Relaxed structures from a DFT study of interstitial N at the metastable form of the coincidence interface of IrAl(110) with O-terminated α-quartz SiO2(0001)

They can include metastable forms and reference structures, such as a clean host or a free molecule. Learned potentials proposed many of the starting structures, and made any amorphous part.

A slab (Al63Ir63NO72Si30), relaxed in r2SCAN with the first 38 atoms held:
229
Lattice="0 8.4671 0 -14.9678 0 0 0 0 36.99" pbc="T T F"
Si -12.256 1.557 15.006
Si -9.775 5.786 15.06
Si -14.774 5.717 15.226
Si -7.332 1.705 15.258
Si -2.222 1.683 15.301
Si -4.748 5.97 15.283
O -13.635 0.93 15.491
O -1.036 4.882 15.821
O -11.019 5.281 15.92
O -5.954 1.797 16.132
O -8.52 5.962 16.1
O -3.39 6.124 16.163
O -8.517 1.455 16.341
O -11.308 1.643 16.339
O -3.344 1.231 16.429
O -0.981 1.627 16.401
O -5.862 5.511 16.428
O -13.757 5.891 16.5
Al -14.227 0.885 17.113
Al -2.142 5.131 17.144
Al -4.931 0.855 17.307
Al -7.631 5.021 17.32
Al -10.831 0.613 17.726
Al -10.921 5.033 17.654
Al -1.972 0.691 17.846
Al -7.91 0.736 17.88
Al -13.835 4.81 17.919
Ir -12.252 2.88 18.032
Al -4.904 4.964 17.968
Ir -9.26 7.102 18.038
Ir -6.34 2.924 18.108
Ir -0.523 2.973 18.095
Ir -9.247 3.054 18.079
Ir -3.344 3.057 18.126
Ir -12.515 7.248 18.087
Ir -3.443 7.165 18.106
Ir -0.326 7.245 18.101
Ir -6.288 7.28 18.102
N -6.228 6.948 5.998
O -5.394 7.972 6.35
O -8.823 2.919 6.519
O -11.386 7.261 6.516
O -13.995 2.892 6.631
O -1.397 7.343 6.594
O -3.685 2.97 6.652
O -6.882 6.678 7.185
O -9.721 2.195 7.648
O -4.697 2.184 7.627
O -12.214 6.395 7.598
O -2.321 6.463 7.579
O -14.868 2.107 7.736
Si -5.957 7.884 7.937
Si -8.758 3.444 8.049
Si -11.317 7.663 8.082
Si -13.915 3.351 8.182
Si -3.78 3.398 8.212
Si -1.392 7.658 8.182
O -6.809 0.618 8.509
O -9.344 4.856 8.476
O -12.028 0.497 8.653
O -14.571 4.712 8.683
O -4.47 4.766 8.657
O -2.098 0.488 8.78
O -7.481 3.124 8.983
O -4.956 7.319 9.044
O -9.998 7.35 8.961
O -12.633 3.021 9.1
O -0.158 7.256 9.132
O -2.627 3.028 9.269
Si -9.48 5.972 9.64
Si -6.975 1.745 9.663
Si -12.082 1.654 9.776
Si -14.569 5.885 9.791
Si -4.5 5.937 9.768
Si -2.113 1.629 9.917
O -13.08 6.161 10.341
O -8.042 6.226 10.334
O -10.607 1.93 10.373
O -5.562 2.01 10.402
O -3.047 6.17 10.419
O -0.65 1.865 10.541
O -8.068 1.213 10.708
O -10.555 5.457 10.724
O -13.101 1.184 10.941
O -5.564 5.556 10.914
O -0.59 5.445 11.002
O -3.158 1.18 11.072
Si -9.501 1.392 11.432
Si -11.988 5.671 11.441
Si -7.057 5.712 11.518
Si -4.636 1.501 11.641
Si -2.056 5.715 11.626
Si -14.522 1.446 11.666
O -9.92 8.417 12.004
O -12.451 4.267 12.069
O -7.54 4.278 12.074
O -5.284 0.183 12.295
O -2.629 4.38 12.326
O -0.029 0.105 12.419
O -9.359 2.468 12.618
O -11.883 6.799 12.583
O -14.406 2.656 12.722
O -7.038 6.774 12.735
O -2.008 6.891 12.722
O -4.552 2.652 12.764
Si -10.868 7.889 13.213
Si -13.344 3.732 13.31
Si -8.475 3.657 13.25
Si -6.19 7.95 13.442
Si -3.586 3.741 13.46
Si -1.036 7.921 13.504
O -11.658 0.681 13.791
O -9.44 4.791 13.824
O -14.136 4.964 13.954
O -7.193 0.523 14.146
O -4.539 4.845 14.146
O -1.991 0.586 14.157
O -12.403 3.051 14.408
O -7.547 3.088 14.444
O -9.994 7.24 14.382
O -2.661 3.04 14.584
O -5.193 7.342 14.568
O -0.244 7.172 14.672
Ir -9.372 0.669 20.045
Al -13.835 2.766 19.976
Al -10.836 2.794 20.021
Ir -12.358 4.905 20.046
Al -10.862 7.019 19.958
Al -1.871 7.022 20.029
Ir -12.337 0.677 20.075
Ir -6.377 0.692 20.11
Ir -3.384 0.686 20.085
Ir -0.398 0.715 20.095
Al -7.858 2.806 20.063
Al -4.868 2.783 20.083
Al -1.896 2.816 20.118
Ir -9.375 4.922 20.072
Ir -6.38 4.921 20.092
Ir -3.369 4.939 20.135
Ir -0.375 4.911 20.078
Al -13.87 7.044 20.099
Al -7.86 7.014 20.055
Al -4.875 7.047 20.111
Al -13.839 0.692 22.133
Al -10.875 0.681 22.128
Al -7.876 0.683 22.14
Al -1.889 0.69 22.142
Al -13.861 4.911 22.12
Al -10.851 4.918 22.118
Al -7.89 4.921 22.141
Al -4.876 0.686 22.167
Ir -12.356 2.803 22.167
Ir -9.369 2.783 22.173
Ir -6.374 2.8 22.206
Ir -3.388 2.8 22.216
Ir -0.374 2.792 22.202
Al -4.881 4.922 22.152
Al -1.865 4.921 22.164
Ir -12.35 7.014 22.168
Ir -9.377 7.04 22.173
Ir -6.383 7.028 22.201
Ir -3.369 7.034 22.214
Ir -0.391 7.043 22.188
Ir -12.351 4.903 24.249
Ir -12.353 0.675 24.26
Ir -9.372 0.677 24.272
Ir -6.383 0.671 24.278
Ir -3.378 0.675 24.29
Ir -0.377 0.674 24.277
Al -13.849 2.792 24.306
Al -10.861 2.789 24.291
Al -7.87 2.794 24.28
Al -4.879 2.793 24.339
Al -1.878 2.793 24.301
Ir -9.372 4.91 24.258
Ir -6.382 4.915 24.277
Ir -3.379 4.907 24.28
Ir -0.374 4.911 24.274
Al -13.851 7.028 24.265
Al -10.863 7.034 24.288
Al -7.893 7.035 24.297
Al -4.879 7.031 24.295
Al -1.866 7.03 24.321
Ir -12.378 7.043 26.343
Al -13.85 0.693 26.401
Al -10.856 0.685 26.448
Al -7.872 0.676 26.433
Al -4.924 0.694 26.404
Al -1.85 0.671 26.392
Ir -12.337 2.776 26.363
Ir -9.331 2.792 26.359
Ir -6.407 2.797 26.391
Ir -3.358 2.786 26.416
Ir -0.403 2.811 26.398
Al -13.811 4.899 26.385
Al -10.873 4.912 26.383
Al -7.887 4.929 26.393
Al -4.88 4.907 26.384
Al -1.892 4.926 26.387
Ir -9.392 7.046 26.375
Ir -6.379 7.041 26.374
Ir -3.392 7.042 26.365
Ir -0.333 7.016 26.389
Ir -3.413 0.614 28.413
Ir -12.372 4.756 28.446
Ir -0.357 4.946 28.414
Ir -9.364 5.027 28.414
Ir -6.408 4.954 28.41
Ir -3.371 5.002 28.428
Ir -9.374 0.562 28.528
Ir -6.338 0.65 28.542
Ir -0.398 0.638 28.451
Ir -12.349 0.842 28.51
Al -1.836 7.035 28.548
Al -13.969 2.769 28.62
Al -10.675 2.858 28.585
Al -4.882 2.873 28.561
Al -11.053 6.958 28.575
Al -4.907 6.971 28.576
Al -7.842 7.055 28.637
Ir -7.93 2.755 28.83
Ir -1.899 2.789 28.844
Ir -13.74 7.095 28.797
Al -10.873 0.659 30.408
Al -1.986 0.984 30.419
Al -7.894 4.555 30.357
Al -1.896 4.611 30.369
Al -13.791 5.359 30.399
Al -4.828 0.643 30.493

A slab (Al63Ir63NO72Si30), relaxed in r2SCAN with the first 38 atoms held:
229
Lattice="0 8.4671 0 -14.9678 0 0 0 0 36.99" pbc="T T F"
Si -12.256 1.557 15.006
Si -9.775 5.786 15.06
Si -14.774 5.717 15.226
Si -7.332 1.705 15.258
Si -2.222 1.683 15.301
Si -4.748 5.97 15.283
O -13.635 0.93 15.491
O -1.036 4.882 15.821
O -11.019 5.281 15.92
O -5.954 1.797 16.132
O -8.52 5.962 16.1
O -3.39 6.124 16.163
O -8.517 1.455 16.341
O -11.308 1.643 16.339
O -3.344 1.231 16.429
O -0.981 1.627 16.401
O -5.862 5.511 16.428
O -13.757 5.891 16.5
Al -14.227 0.885 17.113
Al -2.142 5.131 17.144
Al -4.931 0.855 17.307
Al -7.631 5.021 17.32
Al -10.831 0.613 17.726
Al -10.921 5.033 17.654
Al -1.972 0.691 17.846
Al -7.91 0.736 17.88
Al -13.835 4.81 17.919
Ir -12.252 2.88 18.032
Al -4.904 4.964 17.968
Ir -9.26 7.102 18.038
Ir -6.34 2.924 18.108
Ir -0.523 2.973 18.095
Ir -9.247 3.054 18.079
Ir -3.344 3.057 18.126
Ir -12.515 7.248 18.087
Ir -3.443 7.165 18.106
Ir -0.326 7.245 18.101
Ir -6.288 7.28 18.102
N -3.846 2.655 6.162
O -8.816 2.977 6.486
O -3.021 3.679 6.527
O -11.405 7.222 6.527
O -6.108 7.193 6.521
O -13.993 2.932 6.616
O -1.448 7.235 6.641
O -4.504 2.371 7.348
O -7.127 6.448 7.527
O -9.695 2.213 7.604
O -12.229 6.381 7.631
O -14.874 2.138 7.706
O -2.34 6.396 7.686
Si -8.736 3.458 8.029
Si -3.593 3.575 8.112
Si -11.316 7.648 8.086
Si -6.2 7.671 8.065
Si -13.909 3.365 8.174
Si -1.406 7.623 8.213
O -6.817 0.609 8.473
O -9.362 4.832 8.521
O -12.019 0.498 8.637
O -14.57 4.718 8.695
O -4.449 4.776 8.685
O -2.1 0.486 8.755
O -7.451 3.116 8.945
O -10 7.344 8.971
O -12.635 3.017 9.093
O -5.025 7.322 9.113
O -2.58 3.021 9.215
O -0.154 7.263 9.152
Si -6.972 1.728 9.629
Si -9.475 5.972 9.656
Si -12.075 1.65 9.764
Si -14.564 5.887 9.807
Si -4.519 5.95 9.803
Si -2.101 1.624 9.899
O -8.034 6.235 10.349
O -10.604 1.928 10.364
O -5.557 1.989 10.369
O -13.078 6.163 10.358
O -3.057 6.19 10.441
O -0.639 1.849 10.524
O -8.066 1.222 10.692
O -10.545 5.474 10.755
O -13.093 1.175 10.931
O -5.561 5.512 10.948
O -0.597 5.447 11.007
O -3.153 1.203 11.051
Si -9.496 1.39 11.421
Si -11.983 5.678 11.458
Si -7.058 5.703 11.534
Si -4.64 1.504 11.618
Si -2.059 5.721 11.638
Si -14.513 1.439 11.657
O -9.918 8.415 11.998
O -12.447 4.269 12.076
O -7.557 4.274 12.08
O -5.271 0.185 12.291
O -2.632 4.38 12.327
O -0.025 0.102 12.415
O -9.363 2.458 12.618
O -11.89 6.806 12.6
O -14.403 2.654 12.707
O -4.558 2.657 12.742
O -7.029 6.773 12.743
O -2.005 6.891 12.737
Si -10.862 7.894 13.214
Si -8.487 3.649 13.254
Si -13.347 3.73 13.309
Si -6.179 7.954 13.44
Si -3.596 3.737 13.454
Si -1.027 7.924 13.508
O -11.649 0.687 13.793
O -9.452 4.783 13.828
O -14.145 4.96 13.951
O -7.184 0.527 14.143
O -4.544 4.842 14.147
O -1.983 0.589 14.156
O -12.411 3.051 14.412
O -7.555 3.088 14.447
O -9.985 7.241 14.38
O -2.672 3.034 14.579
O -5.184 7.345 14.568
O -0.235 7.176 14.676
Ir -9.373 0.669 20.045
Al -13.835 2.766 19.976
Al -10.837 2.794 20.021
Ir -12.358 4.905 20.046
Al -10.862 7.019 19.958
Al -1.871 7.022 20.029
Ir -12.337 0.677 20.075
Ir -6.377 0.692 20.11
Ir -3.384 0.686 20.085
Ir -0.398 0.715 20.095
Al -7.858 2.806 20.063
Al -4.868 2.783 20.083
Al -1.896 2.816 20.118
Ir -9.375 4.922 20.072
Ir -6.38 4.92 20.092
Ir -3.369 4.939 20.135
Ir -0.375 4.911 20.078
Al -13.87 7.044 20.099
Al -7.86 7.014 20.055
Al -4.875 7.046 20.111
Al -13.839 0.692 22.133
Al -10.875 0.681 22.129
Al -7.876 0.683 22.14
Al -1.889 0.69 22.142
Al -13.861 4.911 22.12
Al -10.851 4.917 22.118
Al -7.89 4.921 22.141
Al -4.876 0.686 22.167
Ir -12.356 2.803 22.168
Ir -9.369 2.783 22.173
Ir -6.374 2.8 22.206
Ir -3.388 2.8 22.216
Ir -0.374 2.792 22.202
Al -4.881 4.922 22.152
Al -1.865 4.921 22.164
Ir -12.35 7.014 22.168
Ir -9.377 7.04 22.173
Ir -6.383 7.027 22.201
Ir -3.369 7.034 22.214
Ir -0.391 7.043 22.188
Ir -12.351 4.903 24.249
Ir -12.353 0.674 24.26
Ir -9.372 0.676 24.273
Ir -6.383 0.67 24.278
Ir -3.378 0.675 24.29
Ir -0.377 0.674 24.278
Al -13.849 2.792 24.306
Al -10.861 2.789 24.291
Al -7.87 2.794 24.28
Al -4.879 2.793 24.339
Al -1.878 2.793 24.301
Ir -9.372 4.91 24.258
Ir -6.382 4.915 24.277
Ir -3.379 4.907 24.28
Ir -0.374 4.911 24.274
Al -13.851 7.028 24.265
Al -10.863 7.034 24.288
Al -7.893 7.035 24.297
Al -4.879 7.031 24.295
Al -1.866 7.03 24.321
Ir -12.378 7.042 26.343
Al -13.85 0.693 26.401
Al -10.856 0.685 26.448
Al -7.872 0.676 26.433
Al -4.925 0.693 26.404
Al -1.85 0.671 26.392
Ir -12.337 2.776 26.363
Ir -9.331 2.792 26.359
Ir -6.407 2.797 26.391
Ir -3.358 2.786 26.416
Ir -0.403 2.811 26.398
Al -13.811 4.899 26.386
Al -10.873 4.912 26.383
Al -7.887 4.929 26.393
Al -4.88 4.907 26.384
Al -1.892 4.926 26.387
Ir -9.392 7.046 26.375
Ir -6.379 7.04 26.374
Ir -3.392 7.042 26.365
Ir -0.333 7.016 26.389
Ir -3.413 0.614 28.413
Ir -12.372 4.756 28.446
Ir -0.356 4.945 28.414
Ir -9.364 5.027 28.414
Ir -6.409 4.954 28.411
Ir -3.371 5.001 28.428
Ir -9.374 0.561 28.528
Ir -6.338 0.65 28.542
Ir -0.398 0.637 28.451
Ir -12.349 0.842 28.51
Al -1.836 7.035 28.548
Al -13.969 2.769 28.619
Al -10.675 2.858 28.585
Al -4.882 2.873 28.561
Al -11.053 6.957 28.576
Al -4.907 6.97 28.576
Al -7.842 7.055 28.637
Ir -7.93 2.754 28.83
Ir -1.899 2.789 28.844
Ir -13.74 7.095 28.797
Al -10.874 0.658 30.408
Al -1.986 0.984 30.419
Al -7.894 4.555 30.357
Al -1.896 4.61 30.369
Al -13.791 5.358 30.399
Al -4.828 0.643 30.493

A slab (Al63Ir63NO72Si30), relaxed in r2SCAN with the first 38 atoms held:
229
Lattice="0 8.4671 0 -14.9678 0 0 0 0 36.99" pbc="T T F"
Si -12.256 1.557 15.006
Si -9.775 5.786 15.06
Si -14.774 5.717 15.226
Si -7.332 1.705 15.258
Si -2.222 1.683 15.301
Si -4.748 5.97 15.283
O -13.635 0.93 15.491
O -1.036 4.882 15.821
O -11.019 5.281 15.92
O -5.954 1.797 16.132
O -8.52 5.962 16.1
O -3.39 6.124 16.163
O -8.517 1.455 16.341
O -11.308 1.643 16.339
O -3.344 1.231 16.429
O -0.981 1.627 16.401
O -5.862 5.511 16.428
O -13.757 5.891 16.5
Al -14.227 0.885 17.113
Al -2.142 5.131 17.144
Al -4.931 0.855 17.307
Al -7.631 5.021 17.32
Al -10.831 0.613 17.726
Al -10.921 5.033 17.654
Al -1.972 0.691 17.846
Al -7.91 0.736 17.88
Al -13.835 4.81 17.919
Ir -12.252 2.88 18.032
Al -4.904 4.964 17.968
Ir -9.26 7.102 18.038
Ir -6.34 2.924 18.108
Ir -0.523 2.973 18.095
Ir -9.247 3.054 18.079
Ir -3.344 3.057 18.126
Ir -12.515 7.248 18.087
Ir -3.443 7.165 18.106
Ir -0.326 7.245 18.101
Ir -6.288 7.28 18.102
O -2.13 2.467 5.008
N -2.196 2.516 6.122
O -13.384 3.658 6.438
O -8.835 3.03 6.473
O -6.189 7.155 6.546
O -2.844 4.012 6.567
O -11.514 7.024 6.608
O -1.223 7.73 6.574
O -14.427 2.615 7.024
O -9.738 2.237 7.547
O -7.237 6.48 7.569
O -12.281 6.252 7.795
Si -8.785 3.463 8.032
Si -13.634 3.618 8.04
Si -2.784 4.399 8.122
Si -1.428 7.417 8.1
Si -11.395 7.58 8.125
Si -6.221 7.638 8.091
O -2.079 5.883 8.315
O -6.738 0.633 8.467
O -12.063 0.47 8.613
O -9.417 4.821 8.559
O -2.185 0.275 8.799
O -14.488 4.695 8.828
O -4.245 4.685 8.832
O -7.528 3.095 8.969
O -2.236 3.072 8.968
O -10.055 7.339 8.996
O -12.546 3.01 9.052
O -5.062 7.24 9.125
O -0.094 7.288 9.08
Si -6.989 1.723 9.632
Si -12.071 1.631 9.735
Si -2.07 1.622 9.693
Si -9.525 5.97 9.68
Si -14.588 5.96 9.828
Si -4.528 5.887 9.854
O -10.593 1.878 10.345
O -0.616 1.717 10.43
O -5.645 2.039 10.446
O -8.099 6.257 10.389
O -13.119 6.242 10.464
O -8.08 1.143 10.673
O -3.234 6.297 10.729
O -10.586 5.48 10.794
O -13.063 1.192 10.938
O -3.16 1.415 10.907
O -5.652 5.413 10.91
O -0.654 5.537 11.017
Si -9.496 1.347 11.403
Si -12.019 5.687 11.5
Si -7.092 5.707 11.531
Si -14.527 1.412 11.593
Si -4.606 1.561 11.577
Si -2.086 5.763 11.711
O -9.93 8.384 12.011
O -12.471 4.259 12.088
O -7.61 4.3 12.119
O -5.173 0.214 12.303
O -14.945 0.092 12.443
O -2.567 4.378 12.402
O -9.354 2.414 12.615
O -14.446 2.636 12.664
O -11.884 6.761 12.702
O -6.982 6.801 12.729
O -4.534 2.653 12.777
O -1.968 6.862 12.884
Si -10.854 7.877 13.235
Si -8.521 3.629 13.258
Si -13.397 3.702 13.282
Si -6.12 7.981 13.409
Si -3.579 3.738 13.467
Si -0.973 7.933 13.537
O -11.621 0.679 13.829
O -9.497 4.747 13.861
O -14.176 4.937 13.96
O -7.139 0.539 14.146
O -1.942 0.606 14.172
O -4.545 4.833 14.173
O -12.463 3.041 14.416
O -9.958 7.253 14.415
O -7.592 3.095 14.48
O -2.693 3.052 14.649
O -5.178 7.356 14.594
O -0.193 7.208 14.747
Ir -9.375 0.671 20.044
Al -13.836 2.771 19.976
Al -10.837 2.799 20.019
Ir -12.36 4.909 20.045
Al -10.864 7.024 19.957
Al -1.87 7.026 20.027
Ir -12.339 0.68 20.074
Ir -6.378 0.695 20.109
Ir -3.385 0.685 20.086
Ir -0.399 0.72 20.092
Al -7.86 2.809 20.061
Al -4.867 2.787 20.081
Al -1.899 2.819 20.116
Ir -9.377 4.925 20.072
Ir -6.382 4.921 20.092
Ir -3.37 4.943 20.133
Ir -0.376 4.913 20.078
Al -13.872 7.049 20.096
Al -7.859 7.018 20.053
Al -4.877 7.05 20.11
Al -13.841 0.697 22.131
Al -10.876 0.686 22.127
Al -7.877 0.687 22.139
Al -1.89 0.695 22.141
Al -13.862 4.916 22.119
Al -10.852 4.922 22.116
Al -7.89 4.925 22.14
Al -4.877 0.691 22.166
Ir -12.357 2.808 22.166
Ir -9.37 2.787 22.172
Ir -6.375 2.804 22.206
Ir -3.389 2.805 22.215
Ir -0.375 2.796 22.201
Al -4.882 4.927 22.15
Al -1.866 4.926 22.163
Ir -12.351 7.019 22.167
Ir -9.378 7.044 22.173
Ir -6.384 7.032 22.2
Ir -3.371 7.037 22.214
Ir -0.392 7.048 22.186
Ir -12.352 4.909 24.248
Ir -12.354 0.68 24.259
Ir -9.373 0.682 24.271
Ir -6.385 0.676 24.277
Ir -3.38 0.681 24.288
Ir -0.378 0.679 24.277
Al -13.85 2.798 24.305
Al -10.862 2.795 24.289
Al -7.871 2.799 24.278
Al -4.881 2.798 24.337
Al -1.879 2.799 24.3
Ir -9.373 4.916 24.258
Ir -6.383 4.921 24.276
Ir -3.381 4.912 24.28
Ir -0.375 4.917 24.272
Al -13.852 7.034 24.263
Al -10.864 7.039 24.287
Al -7.894 7.04 24.296
Al -4.88 7.037 24.294
Al -1.867 7.035 24.319
Ir -12.379 7.049 26.341
Al -13.852 0.699 26.4
Al -10.857 0.691 26.447
Al -7.873 0.682 26.432
Al -4.926 0.7 26.403
Al -1.851 0.677 26.39
Ir -12.338 2.782 26.362
Ir -9.332 2.798 26.358
Ir -6.408 2.803 26.39
Ir -3.359 2.793 26.415
Ir -0.404 2.818 26.396
Al -13.812 4.906 26.384
Al -10.874 4.918 26.381
Al -7.888 4.935 26.392
Al -4.881 4.913 26.383
Al -1.893 4.932 26.386
Ir -6.38 7.047 26.373
Ir -3.394 7.048 26.364
Ir -0.334 7.023 26.388
Ir -9.393 7.053 26.374
Ir -3.414 0.62 28.412
Ir -0.399 0.644 28.45
Ir -12.373 4.762 28.445
Ir -9.366 5.034 28.413
Ir -6.41 4.96 28.41
Ir -3.372 5.008 28.427
Ir -0.358 4.952 28.413
Ir -9.375 0.568 28.526
Ir -6.339 0.656 28.541
Ir -12.35 0.848 28.509
Al -1.837 7.041 28.547
Al -13.97 2.775 28.618
Al -10.676 2.864 28.584
Al -4.883 2.879 28.56
Al -11.054 6.964 28.574
Al -4.908 6.977 28.575
Al -7.844 7.062 28.636
Ir -7.931 2.761 28.829
Ir -1.9 2.795 28.842
Ir -13.741 7.101 28.796
Al -10.874 0.666 30.406
Al -1.987 0.991 30.418
Al -7.896 4.562 30.356
Al -1.896 4.617 30.367
Al -13.792 5.365 30.398
Al -4.829 0.65 30.492

A slab (Al63Ir63O72Si30), relaxed in r2SCAN with the first 38 atoms held:
228
Lattice="0 8.4671 0 -14.9678 0 0 0 0 36.99" pbc="T T F"
Si -12.256 1.557 15.006
Si -9.775 5.786 15.06
Si -14.774 5.717 15.226
Si -7.332 1.705 15.258
Si -2.222 1.683 15.301
Si -4.748 5.97 15.283
O -13.635 0.93 15.491
O -1.036 4.882 15.821
O -11.019 5.281 15.92
O -5.954 1.797 16.132
O -8.52 5.962 16.1
O -3.39 6.124 16.163
O -8.517 1.455 16.341
O -11.308 1.643 16.339
O -3.344 1.231 16.429
O -0.981 1.627 16.401
O -5.862 5.511 16.428
O -13.757 5.891 16.5
Al -14.227 0.885 17.113
Al -2.142 5.131 17.144
Al -4.931 0.855 17.307
Al -7.631 5.021 17.32
Al -10.831 0.613 17.726
Al -10.921 5.033 17.654
Al -1.972 0.691 17.846
Al -7.91 0.736 17.88
Al -13.835 4.81 17.919
Ir -12.252 2.88 18.032
Al -4.904 4.964 17.968
Ir -9.26 7.102 18.038
Ir -6.34 2.924 18.108
Ir -0.523 2.973 18.095
Ir -9.247 3.054 18.079
Ir -3.344 3.057 18.126
Ir -12.515 7.248 18.087
Ir -3.443 7.165 18.106
Ir -0.326 7.245 18.101
Ir -6.288 7.28 18.102
O -8.882 3.02 6.471
O -13.565 3.555 6.456
O -3.16 4.003 6.521
O -1.768 4.068 6.615
O -11.529 7.017 6.608
O -6.185 7.133 6.551
O -1.11 7.693 6.579
O -14.575 2.56 7.116
O -9.764 2.234 7.566
O -7.22 6.462 7.586
O -12.296 6.244 7.793
Si -8.796 3.46 8.026
Si -13.726 3.588 8.074
Si -2.72 4.431 8.115
Si -1.403 7.452 8.104
Si -11.409 7.571 8.124
Si -6.209 7.632 8.092
O -2.129 5.963 8.326
O -6.738 0.624 8.463
O -12.078 0.462 8.612
O -9.42 4.82 8.559
O -2.173 0.31 8.762
O -14.529 4.715 8.839
O -7.525 3.092 8.943
O -4.192 4.691 8.853
O -12.601 2.994 9.049
O -2.259 3.072 8.951
O -10.07 7.333 8.997
O -5.043 7.247 9.122
O -0.101 7.311 9.126
Si -6.998 1.721 9.618
Si -12.097 1.622 9.734
Si -2.081 1.636 9.684
Si -9.528 5.968 9.68
Si -4.508 5.895 9.856
Si -14.596 5.974 9.854
O -10.624 1.887 10.347
O -0.634 1.742 10.436
O -5.665 2.037 10.449
O -8.105 6.26 10.389
O -13.118 6.234 10.471
O -8.107 1.15 10.646
O -10.586 5.472 10.796
O -3.238 6.322 10.761
O -13.086 1.178 10.936
O -3.175 1.408 10.891
O -5.653 5.418 10.893
O -0.659 5.543 11.041
Si -9.513 1.354 11.393
Si -12.016 5.679 11.505
Si -7.088 5.708 11.524
Si -14.546 1.41 11.594
Si -4.617 1.559 11.57
Si -2.095 5.764 11.731
O -9.94 8.39 12.006
O -12.476 4.252 12.088
O -7.606 4.301 12.115
O -5.177 0.211 12.301
O -0.004 0.085 12.433
O -2.576 4.368 12.398
O -9.358 2.421 12.604
O -14.449 2.628 12.673
O -11.881 6.754 12.706
O -6.98 6.798 12.726
O -4.539 2.648 12.775
O -1.975 6.842 12.923
Si -10.854 7.877 13.234
Si -8.521 3.63 13.251
Si -13.401 3.697 13.284
Si -6.121 7.979 13.408
Si -3.586 3.733 13.466
Si -0.978 7.928 13.546
O -11.624 0.677 13.829
O -9.495 4.747 13.86
O -14.179 4.935 13.96
O -7.139 0.536 14.148
O -1.944 0.604 14.175
O -4.548 4.83 14.175
O -12.463 3.041 14.418
O -9.955 7.253 14.413
O -7.594 3.091 14.475
O -2.696 3.05 14.648
O -5.178 7.355 14.593
O -0.182 7.213 14.751
Ir -9.375 0.671 20.044
Al -13.836 2.771 19.976
Al -10.837 2.799 20.019
Ir -12.36 4.909 20.045
Al -10.864 7.024 19.957
Al -1.87 7.026 20.027
Ir -12.338 0.68 20.074
Ir -6.378 0.695 20.109
Ir -3.385 0.685 20.086
Ir -0.399 0.72 20.092
Al -7.86 2.809 20.061
Al -4.867 2.786 20.081
Al -1.899 2.819 20.116
Ir -9.377 4.925 20.072
Ir -6.382 4.921 20.092
Ir -3.37 4.942 20.133
Ir -0.376 4.913 20.078
Al -13.872 7.049 20.096
Al -7.859 7.018 20.053
Al -4.877 7.05 20.11
Al -13.841 0.697 22.131
Al -10.876 0.686 22.127
Al -7.877 0.687 22.139
Al -1.89 0.695 22.141
Al -13.862 4.916 22.119
Al -10.852 4.922 22.116
Al -7.89 4.925 22.14
Al -4.877 0.69 22.166
Ir -12.357 2.808 22.166
Ir -9.37 2.787 22.172
Ir -6.375 2.804 22.206
Ir -3.389 2.805 22.215
Ir -0.375 2.796 22.201
Al -4.882 4.927 22.15
Al -1.866 4.926 22.163
Ir -12.351 7.019 22.167
Ir -9.378 7.044 22.173
Ir -6.384 7.032 22.2
Ir -3.371 7.037 22.214
Ir -0.392 7.048 22.187
Ir -12.352 4.908 24.248
Ir -12.354 0.68 24.259
Ir -9.373 0.682 24.271
Ir -6.385 0.676 24.277
Ir -3.38 0.681 24.288
Ir -0.378 0.679 24.277
Al -13.85 2.798 24.305
Al -10.862 2.794 24.289
Al -7.871 2.799 24.278
Al -4.881 2.798 24.337
Al -1.879 2.799 24.3
Ir -9.373 4.915 24.258
Ir -6.383 4.92 24.276
Ir -3.381 4.912 24.28
Ir -0.375 4.917 24.272
Al -13.852 7.034 24.263
Al -10.864 7.039 24.287
Al -7.894 7.04 24.296
Al -4.88 7.036 24.294
Al -1.867 7.035 24.319
Ir -12.379 7.049 26.341
Al -13.852 0.699 26.4
Al -10.857 0.691 26.447
Al -7.873 0.682 26.432
Al -4.926 0.7 26.403
Al -1.851 0.677 26.39
Ir -12.338 2.782 26.362
Ir -9.332 2.798 26.358
Ir -6.408 2.803 26.39
Ir -3.359 2.793 26.415
Ir -0.404 2.818 26.396
Al -13.812 4.905 26.384
Al -10.874 4.918 26.381
Al -7.888 4.935 26.392
Al -4.881 4.913 26.383
Al -1.893 4.932 26.386
Ir -6.38 7.046 26.373
Ir -3.394 7.048 26.364
Ir -0.334 7.023 26.388
Ir -9.394 7.052 26.374
Ir -3.414 0.62 28.412
Ir -0.399 0.644 28.45
Ir -12.373 4.762 28.445
Ir -9.366 5.033 28.413
Ir -6.409 4.96 28.41
Ir -3.372 5.008 28.427
Ir -0.358 4.952 28.413
Ir -9.375 0.568 28.526
Ir -6.339 0.656 28.541
Ir -12.35 0.848 28.509
Al -1.837 7.041 28.547
Al -13.97 2.775 28.618
Al -10.676 2.864 28.584
Al -4.883 2.879 28.56
Al -11.054 6.964 28.574
Al -4.908 6.977 28.575
Al -7.844 7.061 28.636
Ir -7.931 2.761 28.829
Ir -1.9 2.795 28.842
Ir -13.741 7.101 28.796
Al -10.874 0.666 30.406
Al -1.987 0.991 30.418
Al -7.896 4.562 30.356
Al -1.896 4.617 30.368
Al -13.792 5.365 30.398
Al -4.829 0.65 30.492
